Relaxed structures: Fm-3m Pt(111) on Pm-3m HoHg(110)

17 cells of Pt(111) on 6 of HoHg(110), with [2-31] along [001]; the film is strained by +1.6% and −1.9% in the plane and +0.3% along its normal. The learned potential PET-MAD placed the film on the substrate, for up to three pairs of terminations. DFT then relaxed up to 6 Å on each side of the interface, with the rest of the substrate held and the rest of the film rigid, and the same atoms of each slab alone.

The interface (Hg30Ho30Pt102), relaxed in r2SCAN+rVV10:
162
Lattice="7.32 0 0 0 15.5281 0 0 0 38.4" pbc="T T F"
Hg 1.825 2.58 7.007
Hg 5.485 2.58 7.007
Ho 3.658 5.166 7.023
Ho 7.318 5.166 7.023
Hg 1.825 7.756 7.007
Hg 5.485 7.756 7.007
Ho 3.658 10.342 7.023
Ho 7.318 10.342 7.023
Hg 1.825 12.932 7.007
Hg 5.485 12.932 7.007
Ho 3.658 15.518 7.023
Ho 7.318 15.518 7.023
Hg 1.828 5.172 9.633
Hg 5.488 5.172 9.633
Hg 1.828 10.348 9.633
Hg 5.488 10.348 9.633
Hg 1.828 15.524 9.633
Hg 5.488 15.524 9.633
Ho 0.003 2.581 9.66
Ho 3.663 2.581 9.66
Ho 0.003 7.757 9.66
Ho 3.663 7.757 9.66
Ho 0.003 12.933 9.66
Ho 3.663 12.933 9.66
Ho 0 0 12.292
Ho 3.66 0 12.292
Hg 1.83 2.588 12.292
Hg 5.49 2.588 12.292
Ho 0 5.176 12.292
Ho 3.66 5.176 12.292
Hg 1.83 7.764 12.292
Hg 5.49 7.764 12.292
Ho 0 10.352 12.292
Ho 3.66 10.352 12.292
Hg 1.83 12.94 12.292
Hg 5.49 12.94 12.292
Ho 3.634 12.959 14.84
Hg 1.806 0.027 14.918
Hg 5.487 0.021 14.908
Ho 0.023 2.624 14.863
Ho 3.664 2.619 14.911
Hg 1.824 5.207 14.899
Ho 3.657 7.779 14.873
Ho 7.296 7.789 14.91
Hg 1.849 10.381 14.896
Ho 0.028 12.967 14.9
Hg 5.499 5.195 14.982
Hg 5.512 10.37 14.953
Hg 5.424 12.974 17.198
Hg 5.597 2.679 17.292
Hg 5.421 7.774 17.346
Hg 1.861 7.884 17.322
Hg 1.729 2.595 17.391
Hg 1.947 13.064 17.391
Ho 7.207 0.043 17.643
Ho 3.663 0.098 17.596
Ho 0.1 10.495 17.631
Ho 3.605 5.115 17.688
Ho 0.069 5.363 17.731
Ho 3.724 10.35 17.666
Pt 0.071 2.214 19.738
Pt 1.542 9.537 19.749
Pt 5.309 0.416 19.775
Pt 2.678 1.332 19.828
Pt 4.816 3.195 19.846
Pt 2.211 4.03 19.819
Pt 1.95 6.725 19.809
Pt 6.748 7.735 19.772
Pt 4.09 8.613 19.822
Pt 6.102 10.448 19.881
Pt 0.998 12.24 19.871
Pt 5.776 13.228 19.871
Pt 3.177 14.114 19.87
Pt 4.585 5.972 19.95
Pt 3.612 11.462 20.042
Pt 0.625 14.973 20.039
Pt 7.025 4.942 20.215
Pt 0.903 8.051 22.133
Pt 6.901 0.731 22.218
Pt 4.289 1.648 22.166
Pt 1.695 2.574 22.204
Pt 3.889 4.394 22.189
Pt 3.486 7.141 22.216
Pt 5.625 8.957 22.194
Pt 3.037 9.863 22.21
Pt 0.462 10.768 22.174
Pt 0.008 13.498 22.247
Pt 4.758 14.45 22.19
Pt 6.418 3.4 22.273
Pt 1.363 5.327 22.265
Pt 6.084 6.259 22.325
Pt 5.196 11.708 22.262
Pt 2.581 12.633 22.289
Pt 2.198 15.382 22.251
Pt 3.729 0.125 24.485
Pt 1.135 1.043 24.499
Pt 5.857 1.93 24.483
Pt 3.28 2.863 24.459
Pt 0.694 3.78 24.496
Pt 5.436 4.686 24.502
Pt 2.879 5.602 24.491
Pt 0.309 6.535 24.518
Pt 5.02 7.442 24.504
Pt 2.429 8.344 24.458
Pt 7.17 9.253 24.452
Pt 4.578 10.164 24.492
Pt 1.993 11.069 24.492
Pt 6.744 11.982 24.488
Pt 4.157 12.915 24.506
Pt 1.563 13.832 24.507
Pt 6.302 14.733 24.482
Pt 5.278 0.411 26.73
Pt 2.694 1.324 26.73
Pt 0.111 2.238 26.73
Pt 4.847 3.151 26.73
Pt 2.264 4.065 26.73
Pt 7 4.978 26.73
Pt 4.417 5.891 26.73
Pt 1.833 6.805 26.73
Pt 6.57 7.718 26.73
Pt 3.986 8.632 26.73
Pt 1.402 9.545 26.73
Pt 6.139 10.459 26.73
Pt 3.555 11.372 26.73
Pt 0.972 12.285 26.73
Pt 5.708 13.199 26.73
Pt 3.125 14.112 26.73
Pt 0.541 15.026 26.73
Pt 6.854 0.724 28.983
Pt 4.271 1.638 28.983
Pt 1.687 2.551 28.983
Pt 6.424 3.464 28.983
Pt 3.84 4.378 28.983
Pt 1.257 5.291 28.983
Pt 5.993 6.205 28.983
Pt 3.409 7.118 28.983
Pt 0.826 8.032 28.983
Pt 5.562 8.945 28.983
Pt 2.979 9.858 28.983
Pt 0.395 10.772 28.983
Pt 5.132 11.685 28.983
Pt 2.548 12.599 28.983
Pt 7.285 13.512 28.983
Pt 4.701 14.425 28.983
Pt 2.118 15.339 28.983
Pt 3.693 0.124 31.277
Pt 1.109 1.038 31.277
Pt 5.846 1.951 31.277
Pt 3.262 2.865 31.277
Pt 0.679 3.778 31.277
Pt 5.415 4.691 31.277
Pt 2.832 5.605 31.277
Pt 0.248 6.518 31.277
Pt 4.985 7.432 31.277
Pt 2.401 8.345 31.277
Pt 7.138 9.258 31.277
Pt 4.554 10.172 31.277
Pt 1.97 11.085 31.277
Pt 6.707 11.999 31.277
Pt 4.123 12.912 31.277
Pt 1.54 13.826 31.277
Pt 6.276 14.739 31.277

The strained slab of Fm-3m Pt(111) alone (Pt102), relaxed in r2SCAN+rVV10:
102
Lattice="7.32 0 0 0 15.5281 0 0 0 25.6" pbc="T T F"
Pt 5.358 0.469 7.185
Pt 2.774 1.382 7.185
Pt 0.19 2.296 7.186
Pt 4.927 3.209 7.186
Pt 2.343 4.122 7.186
Pt 7.08 5.036 7.186
Pt 4.496 5.95 7.186
Pt 1.913 6.863 7.186
Pt 6.649 7.776 7.185
Pt 4.066 8.69 7.185
Pt 1.482 9.603 7.185
Pt 6.219 10.517 7.185
Pt 3.635 11.43 7.185
Pt 1.052 12.343 7.185
Pt 5.788 13.257 7.185
Pt 3.205 14.17 7.185
Pt 0.621 15.083 7.185
Pt 6.919 0.787 9.463
Pt 4.335 1.7 9.463
Pt 1.752 2.614 9.463
Pt 6.488 3.527 9.463
Pt 3.905 4.441 9.463
Pt 1.322 5.354 9.463
Pt 6.058 6.268 9.463
Pt 3.475 7.181 9.463
Pt 0.891 8.094 9.463
Pt 5.627 9.008 9.463
Pt 3.043 9.921 9.463
Pt 0.46 10.834 9.463
Pt 5.197 11.748 9.463
Pt 2.613 12.661 9.463
Pt 0.029 13.575 9.463
Pt 4.766 14.488 9.463
Pt 2.182 15.401 9.463
Pt 3.748 0.18 11.697
Pt 1.164 1.093 11.697
Pt 5.901 2.006 11.697
Pt 3.317 2.92 11.697
Pt 0.734 3.833 11.697
Pt 5.47 4.747 11.697
Pt 2.887 5.66 11.697
Pt 0.303 6.574 11.697
Pt 5.04 7.487 11.697
Pt 2.456 8.4 11.697
Pt 7.192 9.314 11.697
Pt 4.609 10.227 11.697
Pt 2.025 11.14 11.697
Pt 6.762 12.054 11.697
Pt 4.178 12.967 11.697
Pt 1.595 13.881 11.697
Pt 6.331 14.794 11.697
Pt 5.307 0.484 13.928
Pt 2.724 1.397 13.928
Pt 0.14 2.311 13.928
Pt 4.877 3.224 13.928
Pt 2.293 4.138 13.928
Pt 7.03 5.051 13.928
Pt 4.446 5.964 13.928
Pt 1.863 6.878 13.928
Pt 6.599 7.791 13.928
Pt 4.016 8.705 13.928
Pt 1.432 9.618 13.928
Pt 6.169 10.531 13.928
Pt 3.585 11.445 13.928
Pt 1.002 12.358 13.928
Pt 5.738 13.272 13.928
Pt 3.155 14.185 13.928
Pt 0.571 15.099 13.928
Pt 6.884 0.797 16.182
Pt 4.3 1.711 16.182
Pt 1.717 2.624 16.182
Pt 6.453 3.538 16.182
Pt 3.87 4.451 16.182
Pt 1.286 5.364 16.182
Pt 6.023 6.278 16.182
Pt 3.439 7.191 16.182
Pt 0.856 8.105 16.182
Pt 5.592 9.018 16.182
Pt 3.009 9.931 16.182
Pt 0.425 10.845 16.182
Pt 5.162 11.758 16.182
Pt 2.578 12.672 16.182
Pt 7.314 13.585 16.182
Pt 4.731 14.498 16.182
Pt 2.147 15.412 16.182
Pt 3.723 0.197 18.475
Pt 1.139 1.111 18.475
Pt 5.875 2.024 18.475
Pt 3.292 2.938 18.475
Pt 0.708 3.851 18.475
Pt 5.445 4.764 18.475
Pt 2.861 5.678 18.475
Pt 0.278 6.591 18.475
Pt 5.014 7.505 18.475
Pt 2.431 8.418 18.475
Pt 7.167 9.331 18.475
Pt 4.584 10.245 18.475
Pt 2 11.158 18.475
Pt 6.737 12.072 18.475
Pt 4.153 12.985 18.475
Pt 1.57 13.899 18.475
Pt 6.306 14.812 18.475
